Relaxed structures from a DFT study of Si in place of Al at the 180° domain wall on (10-10) in wurtzite AlN

They can include metastable forms and reference structures, such as a clean host or a free molecule. Learned potentials proposed many of the starting structures, and made any amorphous part.

The defect with the wall at one place (Al215N216Si, charge +1), relaxed in r2SCAN+rVV10:
432
Lattice="14.9181 0 0 0 12.4148 0 -0.0006 1.5534 24.2525" pbc="T T T"
N 2.709 2.243 0.936
Al 4.63 2.243 0.946
N 7.682 2.242 0.937
Al 9.602 2.243 0.947
N 12.655 2.242 0.936
Al 14.575 2.243 0.945
N 2.708 5.346 0.935
Al 4.63 5.346 0.945
N 7.682 5.346 0.937
Al 9.602 5.346 0.946
N 12.655 5.346 0.934
Al 14.575 5.346 0.942
Al 9.602 8.45 0.946
N 2.708 8.45 0.935
Al 4.629 8.45 0.945
N 7.682 8.45 0.937
N 12.655 8.45 0.934
Al 14.576 8.451 0.942
N 2.709 11.554 0.936
Al 4.63 11.553 0.946
N 7.682 11.554 0.937
Al 9.602 11.553 0.947
N 12.655 11.554 0.936
Al 14.575 11.553 0.946
N 0.24 0.691 1.81
Al 2.128 0.691 1.802
N 5.212 0.691 1.811
Al 7.101 0.691 1.802
N 10.185 0.691 1.812
Al 12.073 0.691 1.802
N 0.24 3.795 1.81
Al 2.128 3.795 1.802
N 5.212 3.794 1.811
Al 7.1 3.795 1.802
N 10.186 3.794 1.812
Al 12.073 3.795 1.802
N 0.239 6.898 1.808
Al 2.128 6.898 1.801
N 5.212 6.898 1.81
Al 7.1 6.898 1.802
N 10.186 6.898 1.811
Al 12.074 6.898 1.801
N 0.24 10.001 1.81
Al 2.128 10.002 1.802
N 5.212 10.002 1.811
Al 7.1 10.002 1.802
N 10.186 10.002 1.812
Al 12.073 10.001 1.802
N 2.719 0.691 3.6
Al 4.616 0.691 3.609
N 7.692 0.691 3.6
Al 9.588 0.691 3.61
N 12.665 0.691 3.6
Al 14.561 0.691 3.609
N 2.719 3.795 3.6
Al 4.616 3.795 3.609
N 7.692 3.794 3.6
Al 9.588 3.795 3.609
N 12.665 3.795 3.599
Al 14.561 3.795 3.608
N 2.719 6.898 3.599
Al 4.616 6.898 3.609
N 7.692 6.898 3.6
Al 9.588 6.898 3.609
N 12.665 6.898 3.599
Al 14.561 6.898 3.607
N 2.719 10.002 3.6
Al 4.616 10.002 3.609
N 7.692 10.002 3.6
Al 9.588 10.002 3.61
N 12.665 10.002 3.6
Al 14.561 10.002 3.609
N 0.233 2.243 4.497
Al 2.13 2.243 4.49
N 5.205 2.243 4.498
Al 7.102 2.243 4.49
N 10.178 2.243 4.497
Al 12.075 2.243 4.489
N 0.233 5.347 4.497
Al 2.129 5.347 4.49
N 5.205 5.346 4.497
Al 7.102 5.347 4.49
N 10.178 5.346 4.497
Al 12.075 5.347 4.489
N 0.233 8.45 4.498
Al 2.129 8.45 4.49
N 5.205 8.45 4.498
Al 7.102 8.45 4.49
N 10.178 8.45 4.497
Al 12.075 8.45 4.49
N 0.233 11.554 4.497
Al 2.129 11.554 4.49
N 5.205 11.554 4.498
Al 7.102 11.554 4.49
N 10.178 11.554 4.497
Al 12.075 11.554 4.49
N 2.726 2.243 6.287
Al 4.614 2.243 6.297
N 7.699 2.243 6.286
Al 9.587 2.243 6.297
N 12.672 2.243 6.286
Al 14.559 2.243 6.297
N 2.726 5.347 6.287
Al 4.614 5.347 6.297
N 7.699 5.347 6.286
Al 9.587 5.347 6.297
N 12.672 5.346 6.286
Al 14.559 5.346 6.297
N 2.725 8.45 6.287
Al 4.614 8.45 6.298
N 7.699 8.45 6.286
Al 9.587 8.45 6.297
N 12.672 8.45 6.286
Al 14.56 8.45 6.298
N 2.726 11.554 6.287
Al 4.614 11.554 6.297
N 7.699 11.554 6.286
Al 9.587 11.554 6.297
N 12.672 11.554 6.286
Al 14.559 11.554 6.297
N 0.222 0.691 7.163
Al 2.143 0.691 7.154
N 5.195 0.691 7.162
Al 7.116 0.691 7.153
N 10.169 0.691 7.161
Al 12.089 0.691 7.152
N 0.222 3.794 7.163
Al 2.143 3.795 7.154
N 5.195 3.795 7.162
Al 7.116 3.795 7.153
N 10.169 3.795 7.161
Al 12.089 3.795 7.152
N 0.222 6.898 7.163
Al 2.143 6.898 7.155
N 5.195 6.898 7.162
Al 7.116 6.898 7.153
N 10.169 6.898 7.161
Al 12.089 6.898 7.153
N 0.222 10.003 7.163
Al 2.143 10.002 7.155
N 5.195 10.002 7.162
Al 7.116 10.002 7.154
N 10.169 10.002 7.161
Al 12.089 10.002 7.153
Al 0.322 0.692 9.039
N 2.241 0.692 9.036
Al 5.295 0.691 9.038
N 7.215 0.691 9.034
Al 10.267 0.691 9.037
N 12.188 0.692 9.034
Al 0.322 3.794 9.039
N 2.241 3.794 9.036
Al 5.295 3.795 9.038
N 7.215 3.795 9.034
Al 10.267 3.795 9.037
N 12.188 3.795 9.034
Al 0.321 6.897 9.04
N 2.24 6.898 9.036
Al 5.295 6.898 9.039
N 7.214 6.898 9.034
Al 10.267 6.898 9.037
N 12.188 6.898 9.034
Al 0.321 10.004 9.04
N 2.241 10.003 9.036
Al 5.295 10.003 9.039
N 7.215 10.003 9.034
Al 10.267 10.002 9.037
N 12.188 10.003 9.034
Al 2.825 2.243 9.895
N 4.712 2.243 9.911
Al 7.797 2.243 9.894
N 9.685 2.243 9.909
Al 12.768 2.243 9.894
N 14.657 2.243 9.915
Al 2.823 5.346 9.896
N 4.711 5.346 9.911
Al 7.797 5.347 9.895
N 9.686 5.346 9.909
Al 12.768 5.346 9.895
N 14.657 5.343 9.915
Al 2.823 8.45 9.896
N 4.711 8.45 9.909
Al 7.796 8.45 9.895
N 9.685 8.45 9.908
Al 12.769 8.45 9.894
N 14.657 8.45 9.91
Al 2.823 11.555 9.896
N 4.711 11.555 9.911
Al 7.797 11.554 9.895
N 9.686 11.554 9.909
Al 12.768 11.555 9.895
N 14.657 11.557 9.915
Al 0.341 2.243 11.701
N 2.234 2.243 11.7
Al 5.313 2.243 11.7
N 7.208 2.243 11.698
Al 10.283 2.243 11.698
N 12.18 2.243 11.698
Al 0.337 5.344 11.705
N 2.231 5.345 11.701
Al 5.313 5.347 11.701
N 7.207 5.346 11.698
Al 10.284 5.347 11.699
N 12.181 5.345 11.7
Al 0.338 8.45 11.699
N 2.233 8.451 11.699
Al 5.312 8.45 11.7
N 7.207 8.45 11.698
Al 10.283 8.45 11.698
N 12.179 8.451 11.697
Al 0.337 11.557 11.705
N 2.232 11.556 11.701
Al 5.312 11.554 11.701
N 7.207 11.555 11.698
Al 10.284 11.554 11.699
N 12.181 11.557 11.7
Al 2.824 3.795 12.586
N 4.72 3.794 12.598
Al 7.795 3.795 12.589
N 9.696 3.795 12.595
Al 12.764 3.793 12.588
N 14.666 3.784 12.615
Al 2.822 6.899 12.588
N 4.72 6.898 12.594
Al 7.795 6.899 12.588
N 9.694 6.898 12.593
Al 12.765 6.899 12.588
N 14.665 6.897 12.596
Al 2.822 10.002 12.588
N 4.72 10.003 12.595
Al 7.795 10.002 12.588
N 9.694 10.003 12.593
Al 12.765 10.002 12.587
N 14.665 10.004 12.596
Al 2.824 13.106 12.586
N 4.72 13.107 12.598
Al 7.795 13.106 12.589
N 9.696 13.106 12.595
Al 12.764 13.108 12.588
N 14.666 13.117 12.615
Al 0.345 3.811 14.392
N 2.231 3.794 14.391
Al 5.31 3.796 14.385
N 7.206 3.793 14.387
Al 10.284 3.795 14.383
N 12.192 3.789 14.391
Al 0.337 6.904 14.382
N 2.233 6.898 14.386
Al 5.313 6.9 14.383
N 7.21 6.898 14.386
Al 10.281 6.9 14.382
N 12.18 6.898 14.386
Al 0.337 9.998 14.381
N 2.233 10.003 14.386
Al 5.313 10.001 14.383
N 7.21 10.004 14.386
Al 10.281 10.002 14.382
N 12.18 10.004 14.386
Al 0.344 13.091 14.392
N 2.231 13.108 14.39
Al 5.31 13.105 14.385
N 7.206 13.108 14.387
Al 10.284 13.106 14.382
N 12.192 13.113 14.391
Al 2.819 2.243 15.264
N 4.705 2.243 15.293
Al 7.8 2.243 15.276
N 9.698 2.243 15.279
Al 12.748 2.244 15.293
N 4.72 5.347 15.281
Al 7.798 5.346 15.279
N 9.7 5.345 15.281
N 14.665 5.346 15.282
Al 2.829 5.352 15.276
Al 12.766 5.351 15.276
Al 2.825 8.451 15.278
N 4.721 8.451 15.281
Al 7.797 8.451 15.279
N 9.696 8.451 15.281
Al 12.766 8.451 15.278
N 14.665 8.451 15.283
Al 2.829 11.55 15.276
N 4.72 11.555 15.281
Al 7.798 11.555 15.279
N 9.7 11.556 15.281
Al 12.766 11.551 15.276
N 14.665 11.555 15.282
N 14.697 2.243 15.391
Si 0.345 2.243 17.072
N 2.125 2.244 17.072
Al 5.325 2.244 17.072
N 7.215 2.244 17.072
Al 10.266 2.244 17.072
N 12.165 2.244 17.072
Al 0.343 5.349 17.056
N 2.231 5.343 17.071
Al 5.31 5.347 17.071
N 7.206 5.345 17.072
Al 10.284 5.348 17.072
N 12.193 5.34 17.074
Al 0.335 8.451 17.072
N 2.231 8.451 17.072
Al 5.312 8.451 17.071
N 7.209 8.451 17.072
Al 10.282 8.451 17.071
N 12.184 8.451 17.073
Al 0.344 11.552 17.056
N 2.231 11.559 17.071
Al 5.31 11.555 17.071
N 7.206 11.557 17.072
Al 10.284 11.554 17.072
N 12.193 11.562 17.074
N 14.696 3.7 17.912
N 14.697 13.201 17.912
Al 2.818 3.809 17.975
N 4.705 3.785 17.961
Al 7.8 3.798 17.968
N 9.698 3.797 17.968
Al 12.746 3.783 17.96
Al 2.825 6.902 17.968
N 4.72 6.897 17.966
Al 7.798 6.899 17.967
N 9.698 6.898 17.966
Al 12.766 6.899 17.97
N 14.667 6.882 17.966
Al 2.825 9.999 17.968
N 4.72 10.005 17.966
Al 7.797 10.003 17.967
N 9.698 10.004 17.966
Al 12.766 10.002 17.969
N 14.667 10.019 17.966
Al 2.819 13.093 17.975
N 4.705 13.117 17.961
Al 7.8 13.104 17.968
N 9.698 13.105 17.968
Al 12.747 13.119 17.96
N 12.191 3.793 19.75
N 12.191 13.109 19.75
Al 0.342 3.781 19.772
N 2.23 3.792 19.754
Al 5.308 3.794 19.762
N 7.205 3.795 19.755
Al 10.282 3.796 19.763
Al 0.338 6.899 19.761
N 2.234 6.898 19.757
Al 5.31 6.899 19.762
N 7.208 6.899 19.758
Al 10.279 6.9 19.763
N 12.18 6.899 19.758
Al 0.338 10.003 19.761
N 2.234 10.004 19.757
Al 5.31 10.003 19.762
N 7.208 10.004 19.758
Al 10.279 10.002 19.763
N 12.18 10.003 19.758
Al 0.342 13.121 19.771
N 2.23 13.11 19.754
Al 5.308 13.108 19.762
N 7.205 13.107 19.755
Al 10.282 13.106 19.763
Al 12.767 5.349 20.649
N 14.665 5.336 20.633
N 14.665 8.451 20.648
Al 12.767 11.553 20.649
N 14.665 11.566 20.633
Al 2.831 2.244 20.657
N 4.72 2.244 20.653
Al 7.799 2.244 20.65
N 9.698 2.244 20.652
Al 12.768 2.244 20.656
N 14.664 2.244 20.652
N 4.719 5.345 20.651
Al 7.798 5.347 20.651
N 9.696 5.345 20.653
Al 2.827 5.35 20.652
Al 2.827 8.451 20.652
N 4.721 8.451 20.652
Al 7.798 8.451 20.651
N 9.693 8.451 20.654
Al 12.768 8.451 20.651
Al 2.827 11.552 20.652
N 4.719 11.557 20.65
Al 7.798 11.555 20.651
N 9.696 11.557 20.653
N 2.224 2.244 22.44
N 7.2 2.244 22.441
N 12.171 2.244 22.441
N 2.223 5.346 22.438
N 7.199 5.347 22.441
N 12.172 5.346 22.438
N 2.224 8.451 22.44
N 7.198 8.451 22.442
N 12.17 8.451 22.441
N 2.223 11.557 22.438
N 7.199 11.556 22.441
N 12.172 11.556 22.438
Al 0.337 2.244 22.463
Al 5.313 2.244 22.458
Al 10.281 2.244 22.458
Al 0.336 5.345 22.451
Al 5.311 5.347 22.456
Al 10.282 5.348 22.457
Al 0.337 8.451 22.453
Al 5.31 8.451 22.456
Al 10.282 8.451 22.457
Al 0.336 11.557 22.451
Al 5.311 11.555 22.456
Al 10.282 11.555 22.457
Al 2.809 3.796 23.314
N 4.727 3.795 23.316
Al 7.782 3.796 23.314
N 9.702 3.796 23.317
Al 12.751 3.796 23.315
N 14.671 3.796 23.313
Al 2.807 6.899 23.312
N 4.726 6.898 23.314
Al 7.781 6.899 23.314
N 9.702 6.899 23.317
Al 12.751 6.899 23.312
N 14.671 6.897 23.309
Al 2.807 10.003 23.312
N 4.726 10.004 23.314
Al 7.781 10.003 23.314
N 9.702 10.004 23.317
Al 12.751 10.003 23.312
N 14.671 10.005 23.309
Al 2.809 13.106 23.314
N 4.727 13.107 23.316
Al 7.782 13.107 23.314
N 9.702 13.107 23.317
Al 12.751 13.106 23.315
N 14.671 13.106 23.313

The defect with the wall at one place (Al215N216Si, charge +1), relaxed in r2SCAN+rVV10:
432
Lattice="14.9181 0 0 0 12.4148 0 -0.0006 1.5534 24.2525" pbc="T T T"
N 2.722 2.242 0.943
Al 4.643 2.242 0.946
N 7.696 2.242 0.943
Al 9.616 2.242 0.947
N 12.67 2.242 0.945
Al 14.589 2.241 0.949
N 2.722 5.347 0.943
Al 4.643 5.346 0.946
N 7.696 5.347 0.943
Al 9.616 5.346 0.947
N 12.67 5.347 0.945
Al 14.589 5.348 0.949
Al 4.643 8.45 0.946
N 7.696 8.45 0.943
Al 9.615 8.45 0.947
N 2.723 8.45 0.943
N 12.669 8.45 0.945
Al 14.588 8.451 0.948
N 2.723 11.553 0.943
Al 4.643 11.554 0.946
N 7.696 11.554 0.943
Al 9.615 11.554 0.947
N 12.669 11.553 0.945
Al 14.588 11.553 0.948
N 0.253 0.687 1.825
Al 2.142 0.69 1.804
N 5.225 0.69 1.818
Al 7.114 0.691 1.804
N 10.199 0.69 1.82
Al 12.087 0.69 1.805
N 0.254 3.794 1.819
Al 2.142 3.794 1.803
N 5.225 3.794 1.817
Al 7.114 3.794 1.804
N 10.199 3.794 1.818
Al 12.087 3.794 1.804
N 0.253 6.901 1.825
Al 2.142 6.899 1.804
N 5.225 6.898 1.818
Al 7.114 6.898 1.804
N 10.199 6.899 1.82
Al 12.087 6.899 1.805
N 0.253 10.002 1.824
Al 2.142 10.002 1.803
N 5.225 10.002 1.818
Al 7.114 10.002 1.803
N 10.198 10.002 1.82
Al 12.085 10.002 1.804
N 2.729 0.688 3.609
Al 4.626 0.691 3.608
N 7.703 0.69 3.607
Al 9.598 0.691 3.61
N 12.679 0.689 3.611
Al 14.573 0.688 3.614
N 2.731 3.794 3.606
Al 4.627 3.795 3.607
N 7.704 3.795 3.607
Al 9.599 3.795 3.609
N 12.678 3.794 3.608
Al 14.573 3.794 3.608
N 2.729 6.901 3.609
Al 4.626 6.898 3.608
N 7.703 6.899 3.607
Al 9.598 6.898 3.61
N 12.679 6.9 3.611
Al 14.573 6.901 3.615
N 2.731 10.002 3.607
Al 4.627 10.002 3.607
N 7.702 10.002 3.607
Al 9.597 10.002 3.609
N 12.677 10.002 3.61
Al 14.569 10.002 3.611
N 0.246 2.241 4.505
Al 2.145 2.243 4.497
N 5.216 2.242 4.502
Al 7.116 2.243 4.497
N 10.19 2.242 4.503
Al 12.088 2.243 4.497
N 0.246 5.348 4.505
Al 2.145 5.346 4.496
N 5.216 5.347 4.502
Al 7.116 5.346 4.497
N 10.19 5.347 4.503
Al 12.088 5.346 4.497
N 0.244 8.461 4.524
Al 2.146 8.452 4.497
N 5.214 8.45 4.504
Al 7.115 8.45 4.498
N 10.191 8.451 4.507
Al 12.087 8.45 4.496
N 0.244 11.543 4.524
Al 2.146 11.552 4.497
N 5.214 11.554 4.504
Al 7.115 11.554 4.498
N 10.191 11.553 4.507
Al 12.087 11.554 4.496
N 2.73 2.242 6.295
Al 4.629 2.244 6.291
N 7.7 2.242 6.295
Al 9.598 2.244 6.292
N 12.677 2.242 6.296
Al 14.573 2.248 6.291
N 2.73 5.348 6.295
Al 4.629 5.346 6.291
N 7.7 5.348 6.295
Al 9.598 5.345 6.292
N 12.677 5.347 6.296
Al 14.573 5.342 6.29
Al 9.6 8.45 6.295
Al 14.566 8.436 6.302
N 2.717 8.457 6.3
Al 4.626 8.45 6.291
N 7.704 8.452 6.296
N 12.679 8.452 6.3
N 2.718 11.548 6.3
Al 4.626 11.554 6.291
N 7.704 11.552 6.296
Al 9.6 11.555 6.295
N 12.679 11.552 6.3
Al 14.566 11.569 6.301
N 0.245 0.69 7.191
Al 2.144 0.695 7.185
N 5.21 0.689 7.19
Al 7.112 0.69 7.188
N 10.19 0.691 7.19
Al 12.081 0.696 7.185
N 0.245 3.795 7.192
Al 2.144 3.795 7.187
N 5.214 3.795 7.19
Al 7.113 3.795 7.188
N 10.189 3.795 7.19
Al 12.085 3.795 7.187
N 0.245 6.899 7.191
Al 2.144 6.895 7.185
N 5.21 6.9 7.19
Al 7.112 6.899 7.188
N 10.19 6.899 7.19
Al 12.081 6.894 7.185
Al 2.163 10.002 7.202
N 5.212 10.002 7.188
Al 7.11 10.002 7.185
N 10.205 10.002 7.202
Al 12.092 10.002 7.173
N 0.214 10.002 7.301
N 2.716 0.683 8.983
Al 4.625 0.692 8.981
N 7.704 0.689 8.981
Al 9.6 0.691 8.98
N 12.68 0.687 8.98
Al 14.566 0.694 8.965
N 2.726 3.795 8.982
Al 4.627 3.795 8.98
N 7.701 3.795 8.981
Al 9.598 3.795 8.98
N 12.679 3.795 8.981
Al 14.576 3.795 8.981
N 2.717 6.906 8.983
Al 4.626 6.898 8.981
N 7.704 6.901 8.981
Al 9.6 6.899 8.98
N 12.68 6.903 8.98
Al 14.566 6.896 8.965
N 2.744 10.002 8.98
Al 4.644 10.002 8.981
N 7.695 10.002 8.98
Al 9.585 10.002 8.981
N 12.785 10.002 8.981
Si 14.565 10.002 8.981
N 0.213 8.546 9.82
N 0.213 11.459 9.82
N 0.243 2.226 9.874
Al 2.144 2.243 9.878
N 5.212 2.242 9.875
Al 7.112 2.243 9.876
N 10.19 2.241 9.874
Al 12.085 2.246 9.877
Al 2.144 5.347 9.878
N 5.212 5.348 9.875
Al 7.112 5.347 9.876
N 10.19 5.349 9.874
Al 12.085 5.344 9.877
N 0.243 5.363 9.874
N 5.211 8.449 9.877
Al 7.109 8.448 9.877
Al 12.092 8.437 9.883
Al 2.163 8.463 9.869
N 10.206 8.461 9.869
Al 2.163 11.542 9.869
N 10.206 11.543 9.869
N 5.211 11.556 9.877
Al 7.109 11.557 9.877
Al 12.092 11.568 9.883
N 2.73 2.243 11.666
Al 4.631 2.244 11.672
N 7.702 2.242 11.666
Al 9.6 2.243 11.67
N 12.676 2.242 11.665
Al 14.572 2.243 11.67
N 2.73 5.347 11.666
Al 4.631 5.346 11.672
N 7.702 5.348 11.666
Al 9.6 5.347 11.67
N 12.676 5.348 11.665
Al 14.572 5.347 11.67
Al 4.628 8.45 11.672
N 2.718 8.453 11.658
N 7.704 8.451 11.664
Al 9.602 8.452 11.67
N 12.68 8.454 11.663
Al 14.568 8.465 11.68
Al 14.567 11.54 11.68
N 2.718 11.552 11.658
Al 4.628 11.555 11.672
N 7.704 11.553 11.664
Al 9.602 11.553 11.67
N 12.68 11.551 11.663
N 0.244 6.91 12.542
N 0.244 13.095 12.541
N 0.245 3.795 12.556
Al 2.142 3.795 12.56
N 5.217 3.795 12.563
Al 7.112 3.795 12.56
N 10.189 3.795 12.561
Al 12.083 3.795 12.56
Al 2.142 6.897 12.558
N 5.214 6.901 12.562
Al 7.111 6.899 12.56
N 10.191 6.901 12.559
Al 12.083 6.896 12.561
N 0.246 10.002 12.561
Al 2.142 10.002 12.564
N 5.211 10.002 12.561
Al 7.11 10.002 12.559
N 10.19 10.002 12.562
Al 12.079 10.002 12.565
Al 2.142 13.108 12.558
N 5.214 13.104 12.562
Al 7.111 13.106 12.56
N 10.191 13.104 12.559
Al 12.083 13.109 12.561
N 2.739 3.795 14.349
N 12.686 3.795 14.349
N 2.737 6.9 14.347
N 7.711 6.899 14.35
N 12.687 6.901 14.347
N 2.739 10.002 14.349
N 7.71 10.003 14.349
N 12.686 10.003 14.349
N 2.737 13.105 14.347
N 7.711 13.106 14.35
N 12.687 13.105 14.347
Al 4.628 3.795 14.365
N 7.711 3.795 14.351
Al 9.599 3.795 14.364
Al 14.573 3.795 14.362
Al 4.627 6.899 14.366
Al 9.599 6.899 14.364
Al 14.574 6.901 14.359
Al 4.628 10.002 14.367
Al 9.597 10.002 14.366
Al 14.572 10.002 14.371
Al 4.627 13.106 14.366
Al 9.599 13.106 14.364
Al 14.574 13.104 14.359
N 0.238 2.241 15.217
Al 2.159 2.243 15.221
N 5.208 2.243 15.226
Al 7.129 2.243 15.222
N 10.183 2.242 15.223
Al 12.103 2.243 15.221
N 0.238 5.349 15.217
Al 2.159 5.347 15.221
N 5.208 5.348 15.226
Al 7.129 5.347 15.222
N 10.183 5.348 15.223
Al 12.102 5.347 15.221
N 0.238 8.45 15.222
Al 2.158 8.45 15.223
N 5.208 8.451 15.226
Al 7.128 8.45 15.223
N 10.182 8.451 15.224
Al 12.101 8.45 15.223
N 0.238 11.555 15.222
Al 2.158 11.555 15.223
N 5.208 11.554 15.226
Al 7.128 11.555 15.223
N 10.182 11.554 15.224
Al 12.101 11.555 15.223
Al 0.335 2.243 17.103
N 2.255 2.243 17.096
Al 5.308 2.244 17.107
N 7.228 2.244 17.098
Al 10.281 2.243 17.106
N 12.202 2.243 17.096
Al 0.335 5.348 17.103
N 2.255 5.348 17.096
Al 5.308 5.347 17.107
N 7.228 5.347 17.098
Al 10.281 5.347 17.106
N 12.202 5.348 17.096
Al 0.335 8.45 17.106
N 2.255 8.451 17.097
Al 5.308 8.451 17.108
N 7.228 8.451 17.098
Al 10.28 8.451 17.107
N 12.201 8.451 17.097
Al 0.335 11.555 17.106
N 2.255 11.555 17.097
Al 5.308 11.555 17.108
N 7.228 11.555 17.098
Al 10.28 11.555 17.107
N 12.201 11.555 17.097
Al 2.836 3.796 17.962
N 4.724 3.796 17.973
Al 7.81 3.796 17.963
N 9.698 3.795 17.972
Al 12.782 3.796 17.962
N 14.671 3.796 17.969
Al 2.837 6.899 17.963
N 4.724 6.899 17.973
Al 7.81 6.899 17.963
N 9.698 6.899 17.973
Al 12.782 6.899 17.963
N 14.67 6.899 17.971
Al 2.837 10.003 17.964
N 4.725 10.003 17.973
Al 7.81 10.003 17.964
N 9.698 10.003 17.973
Al 12.782 10.003 17.963
N 14.67 10.003 17.971
Al 2.837 13.107 17.963
N 4.724 13.107 17.973
Al 7.81 13.107 17.963
N 9.698 13.107 17.972
Al 12.782 13.107 17.963
N 14.67 13.107 17.971
Al 0.349 3.796 19.769
N 2.245 3.796 19.76
Al 5.322 3.796 19.77
N 7.218 3.796 19.761
Al 10.295 3.796 19.77
N 12.191 3.796 19.761
Al 0.349 6.899 19.77
N 2.245 6.899 19.761
Al 5.322 6.899 19.771
N 7.218 6.899 19.762
Al 10.294 6.899 19.77
N 12.191 6.899 19.762
Al 0.349 10.003 19.77
N 2.245 10.003 19.761
Al 5.322 10.003 19.771
N 7.218 10.003 19.762
Al 10.294 10.003 19.77
N 12.191 10.003 19.761
Al 0.349 13.107 19.77
N 2.245 13.107 19.761
Al 5.322 13.107 19.77
N 7.218 13.107 19.762
Al 10.294 13.107 19.77
N 12.191 13.107 19.761
Al 2.835 2.244 20.651
N 4.732 2.244 20.659
Al 7.808 2.244 20.651
N 9.705 2.244 20.659
Al 12.781 2.244 20.651
N 14.677 2.244 20.658
Al 2.835 5.347 20.651
N 4.731 5.347 20.659
Al 7.808 5.347 20.651
N 9.705 5.347 20.659
Al 12.781 5.347 20.652
N 14.677 5.347 20.659
Al 2.835 8.451 20.651
N 4.732 8.451 20.659
Al 7.808 8.451 20.651
N 9.705 8.451 20.659
Al 12.78 8.451 20.652
N 14.677 8.451 20.659
Al 2.835 11.555 20.651
N 4.732 11.555 20.659
Al 7.808 11.555 20.651
N 9.705 11.555 20.659
Al 12.78 11.555 20.651
N 14.677 11.555 20.658
N 2.238 2.244 22.447
N 7.211 2.244 22.448
N 12.184 2.244 22.448
N 2.238 5.348 22.448
N 7.211 5.348 22.448
N 12.185 5.348 22.449
N 2.238 8.451 22.447
N 7.211 8.451 22.448
N 12.184 8.451 22.448
N 2.238 11.555 22.447
N 7.211 11.555 22.448
N 12.184 11.555 22.448
Al 0.35 2.244 22.458
Al 5.323 2.244 22.458
Al 10.296 2.244 22.459
Al 0.35 5.347 22.459
Al 5.323 5.348 22.458
Al 10.296 5.347 22.459
Al 0.35 8.451 22.459
Al 5.323 8.451 22.458
Al 10.296 8.451 22.459
Al 0.35 11.555 22.458
Al 5.323 11.555 22.458
Al 10.296 11.555 22.459
Al 2.821 3.795 23.314
N 4.741 3.796 23.322
Al 7.794 3.796 23.315
N 9.715 3.796 23.323
Al 12.767 3.796 23.316
N 14.688 3.795 23.325
Al 2.821 6.9 23.314
N 4.741 6.899 23.322
Al 7.794 6.899 23.315
N 9.715 6.899 23.323
Al 12.767 6.9 23.316
N 14.688 6.9 23.325
Al 2.821 10.003 23.314
N 4.741 10.003 23.322
Al 7.794 10.003 23.315
N 9.715 10.003 23.323
Al 12.767 10.003 23.316
N 14.688 10.004 23.324
Al 2.821 13.107 23.314
N 4.741 13.107 23.322
Al 7.794 13.107 23.314
N 9.715 13.107 23.323
Al 12.767 13.107 23.315
N 14.687 13.107 23.324
